Relaxed structures from a DFT study of Mn on Si's site in Si (Fd-3m)

They can include metastable forms and reference structures, such as a clean host or a free molecule. Learned potentials proposed many of the starting structures, and made any amorphous part.

A periodic cell (MnSi255, net moment 3 μB), relaxed in r2SCAN:
256
Lattice="-10.8885 10.8885 10.8885 10.8885 -10.8885 10.8885 10.8885 10.8885 -10.8885" pbc="T T T"
Si 9.533 9.53 -9.529
Si 10.895 8.172 -8.167
Si 8.171 10.888 -8.166
Si 9.536 6.816 -6.803
Si 6.81 9.531 -6.803
Si 6.811 14.959 -6.803
Si 10.887 5.445 -5.443
Si 5.445 5.457 -5.442
Si 8.171 8.172 -5.44
Si 5.45 10.888 -5.438
Si 5.45 16.313 -5.438
Si 4.083 4.112 -4.068
Si 6.808 6.813 -4.08
Si 12.249 6.804 -4.079
Si 4.085 9.531 -4.078
Si 9.533 9.528 -4.076
Si 6.815 12.247 -4.073
Si 4.085 14.959 -4.076
Si 8.166 5.445 -2.722
Si 13.608 5.425 -2.734
Si 2.719 5.463 -2.71
Si 5.448 8.172 -2.717
Si 10.893 8.168 -2.712
Si 2.722 10.888 -2.716
Si 8.18 10.889 -2.708
Si 5.448 13.604 -2.715
Si 2.724 16.313 -2.71
Si 6.803 4.082 -1.364
Si 12.247 4.07 -1.367
Si 17.696 4.075 -1.364
Si 4.085 6.816 -1.352
Si 9.529 6.802 -1.358
Si 14.971 6.776 -1.376
Si 1.358 9.531 -1.355
Si 6.812 9.528 -1.354
Si 4.085 12.246 -1.355
Si 1.359 14.961 -1.352
Si 2.722 2.724 -0.003
Si 8.159 2.716 -0.004
Si 13.61 2.714 -0.004
Si -0.001 5.443 -0.001
Si 5.445 5.445 0
Si 10.882 5.424 -0.006
Si 16.334 5.431 -0.001
Si 13.604 8.121 -0.016
Si 2.721 8.172 0.007
Si 8.176 8.168 0.005
Si -0.005 10.889 0.005
Si 5.448 10.888 0.005
Si 2.723 13.605 0.007
Si -0.001 16.331 0
Si 2.721 19.053 -0.003
Si 4.078 -1.36 1.359
Si 9.522 -1.358 1.359
Si 14.974 -1.358 1.358
Si 1.365 1.36 1.359
Si 6.799 1.358 1.359
Si 12.246 1.357 1.358
Si 17.698 1.357 1.359
Si -1.352 4.072 1.359
Si 4.082 4.084 1.36
Si 9.52 4.07 1.359
Si 14.973 4.071 1.36
Si 1.359 6.804 1.362
Si 6.809 6.804 1.361
Si 12.243 6.775 1.355
Si 4.085 9.529 1.365
Si 9.542 9.527 1.369
Si 1.358 12.248 1.365
Si 6.811 12.25 1.364
Si 4.084 14.972 1.362
Si 1.361 17.693 1.36
Si 5.437 -2.717 2.723
Si 10.884 -2.715 2.722
Si 16.336 -2.715 2.722
Si 2.722 0 2.722
Si 8.16 0 2.722
Si 13.61 0 2.722
Si 0.007 2.716 2.723
Si 5.437 2.716 2.721
Si 10.884 2.714 2.722
Si 16.336 2.714 2.722
Si -2.71 5.425 2.725
Si 2.722 5.444 2.722
Si 8.154 5.425 2.72
Si 13.61 5.427 2.722
Si 10.872 8.121 2.716
Si -0.004 8.164 2.722
Si 5.447 8.164 2.723
Si 2.722 10.888 2.722
Si 8.174 10.888 2.722
Si -0.004 13.612 2.723
Si 5.447 13.612 2.722
Si 2.722 16.333 2.722
Si -2.71 16.352 2.72
Si 4.082 -4.084 4.085
Si 9.52 -4.071 4.086
Si 14.973 -4.071 4.085
Si 1.365 -1.36 4.086
Si 6.799 -1.358 4.086
Si 12.246 -1.358 4.086
Si -1.355 1.358 4.085
Si 4.078 1.36 4.086
Si 9.522 1.357 4.086
Si 14.974 1.357 4.086
Si 1.361 4.084 4.085
Si 6.796 4.072 4.085
Si 12.248 4.071 4.085
Si -1.366 6.804 4.083
Si 4.084 6.804 4.083
Si 9.512 6.776 4.083
Si 14.977 6.775 4.089
Si 12.256 9.424 4.076
Si 1.358 9.529 4.079
Si 6.811 9.526 4.081
Si 4.085 12.248 4.079
Si -1.367 12.25 4.081
Si -4.068 15.001 4.083
Si 1.359 14.972 4.083
Si 5.445 -5.446 5.445
Si 2.722 -2.724 5.448
Si 8.159 -2.716 5.449
Si 13.61 -2.715 5.448
Si 0.005 -0.001 5.449
Si 5.439 0 5.449
Si -2.716 2.716 5.449
Si 2.721 2.724 5.448
Si 8.16 2.717 5.448
Si 13.61 2.714 5.448
Si -0.001 5.445 5.445
Si 5.444 5.443 5.445
Si 10.886 5.431 5.446
Si -2.732 8.168 5.439
Si 2.723 8.172 5.437
Si 8.173 8.163 5.439
Si -0.005 10.888 5.439
Si 5.448 10.889 5.439
Si -2.73 13.613 5.439
Si 2.721 13.605 5.437
Si 10.882 -5.425 5.45
Si 10.882 0 5.451
Si 13.616 8.121 5.46
Si 9.529 -6.803 6.803
Si 6.803 -4.082 6.809
Si 12.247 -4.071 6.812
Si 4.08 -1.362 6.811
Si 9.517 -1.359 6.815
Si 1.363 1.362 6.811
Si 6.798 1.36 6.813
Si 12.247 1.357 6.811
Si -1.36 4.082 6.809
Si 4.082 4.084 6.809
Si 9.524 4.075 6.809
Si -4.086 6.802 6.803
Si 1.359 6.816 6.796
Si 6.808 6.806 6.804
Si 12.249 6.776 6.821
Si -1.369 9.528 6.799
Si 4.085 9.531 6.799
Si 9.547 9.528 6.785
Si -4.104 12.249 6.785
Si 1.358 12.246 6.799
Si 6.812 12.248 6.799
Si -1.365 14.971 6.804
Si 4.085 14.961 6.796
Si 8.166 -5.445 8.167
Si 5.438 -2.725 8.174
Si 10.884 -2.716 8.173
Si 2.722 0 8.175
Si 8.152 -0.001 8.181
Si 0.005 2.725 8.174
Si 5.439 2.72 8.176
Si 10.884 2.717 8.172
Si -2.722 5.445 8.167
Si 8.166 5.443 8.166
Si 2.724 5.463 8.154
Si -5.45 8.168 8.157
Si -0.004 8.172 8.161
Si 5.448 8.173 8.16
Si 10.894 8.163 8.159
Si -2.737 10.889 8.152
Si 2.722 10.888 8.161
Si 8.18 10.888 8.152
Si -5.45 13.613 8.159
Si -0.005 13.604 8.16
Si 5.448 13.605 8.161
Si 12.249 -6.804 9.524
Si 9.523 -4.082 9.529
Si 1.369 -1.362 9.543
Si 6.784 -1.361 9.548
Si -1.341 1.36 9.548
Si 4.075 1.361 9.543
Si 9.52 1.36 9.534
Si -4.08 4.082 9.529
Si 1.361 4.112 9.512
Si 6.802 4.086 9.53
Si -6.806 6.804 9.524
Si -1.365 6.813 9.524
Si 4.085 6.818 9.521
Si 9.529 6.806 9.524
Si -4.09 9.528 9.52
Si 1.358 9.531 9.523
Si 6.815 9.53 9.518
Si -1.371 12.247 9.518
Si 4.085 12.246 9.523
Si -6.808 12.25 9.522
Si 8.171 -8.172 10.885
Si 8.159 -2.725 10.894
Si 0.039 0.01 10.928
Si 5.404 -0.01 10.928
Si -2.716 2.725 10.894
Si 8.156 2.72 10.894
Si 2.728 2.767 10.873
Si -5.444 5.445 10.888
Si -0.002 5.457 10.887
Si 5.45 5.464 10.883
Si -2.728 8.172 10.885
Si 2.722 8.174 10.885
Si 8.173 8.173 10.884
Si -10.884 10.889 10.884
Si -5.45 10.888 10.884
Si -0.007 10.888 10.882
Si 5.45 10.888 10.882
Si 6.82 -4.113 12.25
Si -1.377 4.112 12.25
Si 4.089 4.113 12.244
Si 9.523 4.084 12.25
Si -4.093 6.816 12.248
Si 1.359 6.817 12.248
Si 6.811 6.818 12.248
Si 4.075 -1.464 12.257
Si 9.521 -1.362 12.252
Si 6.79 1.361 12.258
Si 1.368 1.464 12.257
Si 5.46 -2.767 13.617
Mn 2.721 0 13.611
Si 8.158 0 13.611
Si -0.016 2.767 13.617
Si 5.46 2.767 13.605
Si -2.735 5.463 13.613
Si 2.722 5.462 13.611
Si 6.79 -1.362 14.964
Si -1.346 1.361 14.964
Si 4.075 1.464 14.965
Si -4.08 4.084 14.972
Si 1.355 4.113 14.978
Si 0.039 -0.01 16.293
Si 5.404 0.01 16.293
Si -2.713 2.72 16.328
Si 2.716 2.767 16.349
Si 4.075 -1.362 17.679
Si 1.369 1.361 17.679
Si 2.722 0 19.047
Si 0.005 2.72 19.045
Si 1.363 -1.362 20.41
Si -1.355 1.36 20.409

A periodic cell (MnSi255, charge -1, net moment 4 μB), relaxed in r2SCAN:
256
Lattice="-10.8885 10.8885 10.8885 10.8885 -10.8885 10.8885 10.8885 10.8885 -10.8885" pbc="T T T"
Si 10.888 8.167 -8.166
Si 9.528 6.805 -6.807
Si 9.521 12.251 -6.806
Si 10.89 5.444 -5.445
Si 8.162 8.162 -5.447
Si 10.883 10.889 -5.446
Si 8.158 13.617 -5.449
Si 9.53 4.084 -4.081
Si 14.969 4.083 -4.084
Si 6.802 6.798 -4.086
Si 12.248 6.806 -4.086
Si 9.52 9.526 -4.088
Si 6.785 12.252 -4.102
Si 8.137 10.888 -2.75
Si 5.449 2.72 -2.718
Si 10.893 2.728 -2.714
Si 16.329 2.726 -2.718
Si 2.724 5.441 -2.718
Si 8.168 5.445 -2.72
Si 13.613 5.447 -2.725
Si 5.44 8.162 -2.726
Si 10.888 8.169 -2.726
Si 5.438 13.617 -2.73
Si 2.719 16.336 -2.718
Si 4.085 1.36 -1.359
Si 14.968 1.365 -1.355
Si 20.409 1.362 -1.355
Si 1.36 4.082 -1.358
Si 6.806 4.084 -1.357
Si 12.25 4.097 -1.355
Si 4.081 6.805 -1.36
Si 9.527 6.811 -1.36
Si 6.799 9.526 -1.367
Si 12.244 9.53 -1.365
Si 9.488 12.246 -1.4
Si 4.081 12.251 -1.366
Si 1.362 14.972 -1.36
Si 6.801 14.972 -1.362
Si 9.546 1.363 -1.341
Si 10.836 10.891 -0.052
Si 5.448 0.001 0.002
Si 10.9 -0.001 0.013
Si 16.319 0.001 0.013
Si 21.772 -0.001 0.002
Si 2.722 2.72 0.001
Si 8.174 2.728 0.005
Si 13.611 2.732 0.004
Si 0.001 5.444 0.001
Si 5.443 5.444 0.002
Si 10.898 5.468 0.011
Si 2.722 8.167 0
Si 8.161 8.169 0
Si 5.441 10.889 -0.004
Si 2.721 13.609 0
Si 8.161 13.609 -0.005
Si 0 16.332 0.002
Si 5.442 16.333 0.001
Si 4.084 -1.36 1.362
Si 9.532 -1.365 1.364
Si 14.965 -1.367 1.367
Si 20.41 -1.363 1.363
Si 1.359 1.359 1.362
Si 6.81 1.363 1.363
Si 12.255 1.367 1.367
Si 17.688 1.365 1.364
Si -1.361 4.083 1.363
Si 4.082 4.082 1.362
Si 9.533 4.097 1.363
Si 14.969 4.099 1.363
Si 1.361 6.806 1.362
Si 6.802 6.806 1.361
Si 12.257 6.845 1.369
Si -1.36 9.528 1.359
Si 4.082 9.529 1.36
Si 9.522 9.53 1.356
Si 1.361 12.248 1.36
Si 6.803 12.248 1.359
Si -1.359 14.971 1.361
Si 4.082 14.97 1.362
Si 1.361 17.695 1.362
Si 5.444 -2.721 2.722
Si 2.721 0 2.722
Si 8.171 0 2.722
Si 13.61 0 2.722
Si 19.049 0 2.722
Si -0.001 2.721 2.722
Si 5.444 2.721 2.723
Si 10.892 2.732 2.723
Si 16.328 2.732 2.722
Si -2.719 5.447 2.72
Si 2.722 5.444 2.722
Si 8.162 5.447 2.725
Si 13.61 5.467 2.722
Si 0 8.168 2.722
Si 5.443 8.168 2.723
Si 10.889 8.197 2.743
Si -2.72 10.888 2.722
Si 2.722 10.888 2.722
Si 8.163 10.888 2.722
Si 0 13.608 2.723
Si 5.443 13.608 2.722
Si -2.719 16.329 2.725
Si 2.722 16.332 2.722
Si 4.082 -4.082 4.083
Si 1.359 -1.36 4.083
Si 6.81 -1.363 4.082
Si 12.255 -1.367 4.078
Si 17.688 -1.365 4.08
Si 4.084 1.359 4.083
Si 9.532 1.365 4.08
Si 14.965 1.367 4.078
Si 1.361 4.082 4.083
Si 6.804 4.083 4.082
Si 12.251 4.099 4.082
Si -1.359 6.806 4.084
Si 4.082 6.806 4.083
Si 9.523 6.814 4.078
Si -4.079 9.53 4.088
Si 1.361 9.529 4.085
Si 6.803 9.528 4.086
Si 12.188 9.573 4.145
Si -1.36 12.248 4.086
Si 4.082 12.248 4.085
Si 9.522 12.247 4.088
Si 1.361 14.97 4.083
Si 6.802 14.971 4.084
Si 5.443 -5.444 5.443
Si 2.722 -2.72 5.444
Si 8.174 -2.729 5.439
Si 13.611 -2.732 5.441
Si 5.448 -0.001 5.442
Si 10.9 0.001 5.432
Si 16.319 -0.001 5.432
Si 2.721 2.72 5.444
Si 8.169 2.726 5.441
Si 13.609 2.732 5.441
Si 0 5.444 5.443
Si 5.442 5.444 5.444
Si 10.888 5.459 5.444
Si -2.718 8.169 5.444
Si 2.721 8.167 5.445
Si 0.002 10.889 5.449
Si 5.442 10.887 5.449
Si 2.722 13.609 5.445
Si 8.161 13.608 5.444
Si -5.445 16.318 5.444
Si 8.161 8.168 5.45
Si -5.393 10.891 5.497
Si 10.836 10.885 5.496
Si -2.718 13.609 5.45
Si 6.806 -4.084 6.802
Si 12.25 -4.097 6.8
Si 4.085 -1.36 6.803
Si 9.546 -1.364 6.786
Si 14.968 -1.365 6.8
Si 1.358 1.36 6.803
Si 6.811 1.362 6.8
Si 12.252 1.365 6.8
Si -1.363 4.084 6.802
Si 4.083 4.082 6.803
Si 9.53 4.09 6.803
Si 14.97 4.097 6.8
Si -4.084 6.811 6.805
Si 1.362 6.805 6.804
Si 6.801 6.804 6.807
Si 12.255 6.814 6.809
Si -6.801 9.53 6.81
Si -1.356 9.526 6.812
Si 4.081 9.525 6.811
Si 9.488 9.53 6.844
Si -4.045 12.246 6.844
Si 1.362 12.251 6.811
Si 6.799 12.251 6.812
Si 8.194 0 8.138
Si 10.888 -8.169 8.171
Si 8.168 -5.445 8.165
Si 5.449 -2.721 8.162
Si 10.893 -2.729 8.159
Si 2.721 0 8.164
Si 13.61 0 8.161
Si -0.006 2.72 8.162
Si 5.443 2.719 8.162
Si 10.891 2.726 8.163
Si -2.725 5.445 8.165
Si 2.719 5.441 8.163
Si 8.164 5.443 8.169
Si -5.445 8.169 8.171
Si 0.003 8.162 8.17
Si 5.438 8.16 8.175
Si 10.882 8.168 8.171
Si -8.167 10.888 8.169
Si -2.694 10.888 8.195
Si 2.722 10.888 8.172
Si 8.137 10.889 8.195
Si 6.802 -6.798 9.531
Si 4.077 -4.074 9.524
Si 9.53 -4.084 9.526
Si 6.843 -1.358 9.489
Si 12.25 -1.363 9.522
Si 4.088 1.358 9.523
Si 9.532 1.362 9.521
Si 1.366 4.074 9.524
Si 6.804 4.078 9.528
Si -6.805 6.806 9.53
Si -1.359 6.798 9.531
Si 4.081 6.792 9.534
Si 9.525 6.804 9.531
Si -9.53 9.528 9.53
Si -4.077 9.526 9.533
Si 1.364 9.523 9.533
Si 6.785 9.525 9.547
Si 5.496 -0.003 10.837
Si 8.162 -8.163 10.892
Si 5.443 -5.43 10.889
Si 2.742 -2.691 10.89
Si 8.17 -2.721 10.883
Si 10.89 -0.001 10.884
Si 2.701 2.691 10.89
Si 8.17 2.719 10.889
Si 0 5.429 10.889
Si 5.433 5.42 10.899
Si -8.167 8.168 10.89
Si -2.719 8.162 10.892
Si 2.721 8.156 10.893
Si 8.158 8.16 10.894
Si 4.144 -1.315 12.189
Si 1.299 1.315 12.188
Si 6.809 1.358 12.245
Si 6.808 -4.074 12.256
Si 4.075 4.043 12.258
Si -1.365 4.074 12.256
Si -4.085 6.805 12.252
Si 1.362 6.789 12.252
Si 6.799 6.792 12.251
Si 5.442 -2.691 13.59
Mn 2.721 0.001 13.611
Si 0.001 2.691 13.59
Si 5.442 2.691 13.632
Si -2.726 5.441 13.608
Si 2.721 5.421 13.611
Si 0.003 8.156 13.61
Si 5.44 8.156 13.611
Si 6.799 -6.792 14.971
Si 4.075 -4.043 14.964
Si 4.144 1.315 15.033
Si 1.369 4.043 14.964
Si 6.808 4.074 14.966
Si -1.356 6.792 14.971
Si 4.081 6.789 14.97
Si 5.433 -5.42 16.322
Si 2.701 -2.691 16.331
Si 2.742 2.691 16.331
Si 0.01 5.42 16.322
Si 1.355 1.358 17.699
Si -1.361 4.077 17.694
Si 4.077 4.074 17.698

A periodic cell (MnSi255, charge -2, net moment 5 μB), relaxed in r2SCAN:
256
Lattice="-10.8885 10.8885 10.8885 10.8885 -10.8885 10.8885 10.8885 10.8885 -10.8885" pbc="T T T"
Si 9.527 9.528 -9.528
Si 10.895 8.174 -8.166
Si 8.165 10.888 -8.166
Si 9.537 6.816 -6.806
Si 6.803 9.526 -6.805
Si 5.445 5.44 -5.441
Si 10.889 5.447 -5.442
Si 8.168 8.168 -5.442
Si 8.162 13.612 -5.445
Si 4.072 4.098 -4.067
Si 9.526 4.083 -4.083
Si 6.804 6.805 -4.083
Si 12.248 6.806 -4.079
Si 4.081 9.526 -4.083
Si 9.527 9.527 -4.079
Si 6.793 12.248 -4.093
Si 4.082 14.975 -4.083
Si 5.445 2.724 -2.726
Si 10.889 2.724 -2.719
Si 8.168 5.447 -2.718
Si 13.614 5.43 -2.736
Si 2.725 5.458 -2.707
Si 5.445 8.168 -2.719
Si 10.896 8.175 -2.711
Si 2.721 10.888 -2.721
Si 8.151 10.893 -2.736
Si 5.441 13.612 -2.724
Si 2.716 16.318 -2.707
Si 14.97 1.363 -1.36
Si 6.804 4.083 -1.361
Si 12.248 4.087 -1.36
Si 9.53 6.809 -1.357
Si 14.96 6.79 -1.376
Si 1.358 9.528 -1.36
Si 6.808 9.527 -1.36
Si 4.083 12.249 -1.36
Si 9.511 12.24 -1.376
Si 9.537 1.36 -1.35
Si 4.081 6.816 -1.35
Si 1.361 14.961 -1.35
Si 10.895 0 0.008
Si 16.324 0 0.008
Si 2.722 2.721 -0.004
Si 8.168 2.724 0.002
Si 13.611 2.726 0.002
Si 0 5.441 -0.001
Si 5.445 5.447 0.002
Si 10.896 5.454 0.009
Si 2.721 8.174 0.008
Si 8.175 8.175 0.009
Si 5.447 10.89 0.002
Si 2.721 13.603 0.008
Si -0.003 16.33 0.002
Si 4.079 -1.358 1.359
Si 9.527 -1.363 1.362
Si 14.967 -1.364 1.365
Si 1.363 1.358 1.359
Si 6.803 1.36 1.36
Si 12.252 1.364 1.365
Si 17.692 1.363 1.362
Si -1.352 4.073 1.363
Si 4.081 4.082 1.36
Si 9.527 4.087 1.361
Si 14.97 4.091 1.362
Si 1.358 6.806 1.362
Si 6.808 6.806 1.361
Si 12.252 6.826 1.365
Si 4.085 9.531 1.365
Si 9.547 9.531 1.365
Si 1.357 12.246 1.365
Si 6.812 12.249 1.362
Si 4.084 14.971 1.362
Si 1.36 17.694 1.36
Si 5.436 -2.715 2.722
Si 2.721 0 2.723
Si 8.165 0 2.723
Si 13.609 0 2.723
Si 0.006 2.715 2.722
Si 5.436 2.715 2.723
Si 10.888 2.726 2.724
Si 16.33 2.726 2.721
Si -2.709 5.43 2.718
Si 2.721 5.444 2.723
Si 8.151 5.43 2.727
Si 13.609 5.456 2.723
Si -0.006 8.167 2.721
Si 5.447 8.167 2.724
Si 2.721 10.888 2.723
Si 8.177 10.888 2.723
Si -0.006 13.61 2.724
Si 5.447 13.61 2.721
Si -2.709 16.347 2.727
Si 2.721 16.333 2.723
Si 10.881 8.16 2.753
Si 4.081 -4.083 4.085
Si 1.363 -1.358 4.086
Si 6.803 -1.36 4.085
Si 12.252 -1.364 4.08
Si -1.362 1.36 4.085
Si 4.079 1.358 4.086
Si 9.527 1.363 4.083
Si 14.967 1.364 4.08
Si -4.085 4.087 4.084
Si 1.36 4.082 4.085
Si 6.793 4.073 4.083
Si 12.249 4.091 4.083
Si -1.366 6.806 4.084
Si 4.083 6.806 4.083
Si 9.511 6.79 4.074
Si 1.357 9.531 4.08
Si 6.812 9.528 4.083
Si 12.223 9.502 4.109
Si -1.37 12.249 4.083
Si 4.085 12.246 4.08
Si -4.069 14.987 4.074
Si 1.358 14.971 4.083
Si 2.722 -2.721 5.449
Si 8.168 -2.724 5.443
Si 13.611 -2.727 5.444
Si 0 0.001 5.449
Si 5.442 -0.001 5.449
Si 10.895 0 5.438
Si 16.324 0 5.438
Si 2.72 2.721 5.449
Si 8.162 2.72 5.447
Si 13.608 2.726 5.444
Si -0.003 5.447 5.443
Si 5.441 5.441 5.447
Si 10.885 5.448 5.447
Si -2.733 8.175 5.436
Si 2.721 8.174 5.438
Si 8.169 8.164 5.447
Si -0.006 10.89 5.444
Si 5.447 10.887 5.444
Si -2.728 13.613 5.447
Si 2.721 13.603 5.438
Si 5.445 16.33 5.443
Si 13.58 8.16 5.451
Si -5.439 10.918 5.451
Si 10.881 10.859 5.451
Si 6.804 -4.083 6.806
Si 12.248 -4.087 6.805
Si 4.081 -1.36 6.813
Si 9.537 -1.36 6.795
Si 1.36 1.36 6.813
Si 6.803 1.361 6.81
Si 12.249 1.363 6.805
Si -1.362 4.083 6.806
Si 4.082 4.082 6.81
Si 9.527 4.084 6.805
Si -4.088 6.809 6.802
Si 1.361 6.816 6.795
Si 6.805 6.806 6.805
Si 12.258 6.79 6.821
Si -1.366 9.527 6.805
Si 4.083 9.528 6.805
Si 9.511 9.537 6.821
Si -4.069 12.239 6.821
Si 1.358 12.249 6.805
Si 6.808 12.25 6.805
Si 4.081 14.961 6.795
Si 8.168 -5.447 8.164
Si 5.445 -2.725 8.171
Si 10.889 -2.724 8.164
Si 2.721 0 8.179
Si 8.179 -0.004 8.153
Si -0.004 2.724 8.171
Si 5.434 2.714 8.177
Si 10.885 2.72 8.17
Si -2.726 5.447 8.164
Si 8.162 5.441 8.17
Si 2.716 5.458 8.153
Si -5.454 8.175 8.157
Si -0.003 8.168 8.164
Si 5.441 8.164 8.17
Si 10.885 8.164 8.163
Si -2.709 10.893 8.181
Si 2.721 10.888 8.167
Si 8.151 10.884 8.181
Si 5.445 13.609 8.164
Si 6.804 -6.805 9.528
Si 12.248 -6.806 9.524
Si 9.526 -4.083 9.528
Si 1.363 -1.358 9.549
Si 6.819 -1.351 9.513
Si 4.078 1.357 9.549
Si 9.522 1.361 9.529
Si -4.084 4.083 9.528
Si 1.37 4.098 9.513
Si 6.8 4.079 9.532
Si -6.806 6.806 9.524
Si -1.362 6.805 9.528
Si 4.082 6.801 9.529
Si 9.527 6.806 9.528
Si -4.085 9.527 9.524
Si 1.36 9.526 9.529
Si 6.793 9.528 9.539
Si -6.807 12.249 9.52
Si 8.168 -8.168 10.887
Si 5.445 -5.44 10.887
Si 2.751 -2.728 10.883
Si 8.161 -2.725 10.887
Si -0.007 0.03 10.883
Si 5.449 -0.03 10.883
Si 10.883 -0.001 10.89
Si -2.719 2.724 10.887
Si 2.691 2.728 10.883
Si 8.155 2.713 10.898
Si -5.447 5.447 10.887
Si -0.004 5.44 10.887
Si 5.434 5.434 10.898
Si -8.169 8.167 10.885
Si -2.726 8.168 10.887
Si 2.72 8.162 10.89
Si 8.162 8.164 10.891
Si -5.446 10.89 10.885
Si 4.107 -1.387 12.225
Si 1.334 1.387 12.224
Si 9.522 4.082 12.25
Si 6.803 6.801 12.25
Si 6.819 -4.098 12.26
Si 9.518 -1.361 12.251
Si 6.783 1.357 12.254
Si -1.377 4.098 12.26
Si 4.078 4.062 12.254
Si -4.095 6.816 12.251
Si 1.36 6.798 12.251
Si 5.449 -2.728 13.581
Mn 2.72 0 13.611
Si 8.153 0 13.611
Si -0.007 2.728 13.581
Si 5.449 2.728 13.641
Si 2.721 5.432 13.611
Si -2.738 5.458 13.607
Si 0 8.162 13.61
Si 5.442 8.162 13.613
Si 4.078 -4.063 14.969
Si 6.783 -1.358 14.969
Si -1.342 1.357 14.969
Si 4.107 1.386 14.998
Si -4.081 4.082 14.973
Si 1.363 4.062 14.969
Si -1.362 6.801 14.973
Si 4.081 6.798 14.972
Si 5.434 -5.434 16.325
Si -2.713 2.714 16.325
Si 2.751 2.728 16.339
Si 0.007 5.434 16.325
Si 4.078 -1.358 17.673
Si 1.363 1.357 17.673
Si -1.359 4.079 17.691
Si 2.721 0 19.043
Si 0.007 2.713 19.045
Si 1.36 -1.361 20.409
Si -1.362 1.361 20.413
Si 0 -0.001 21.773
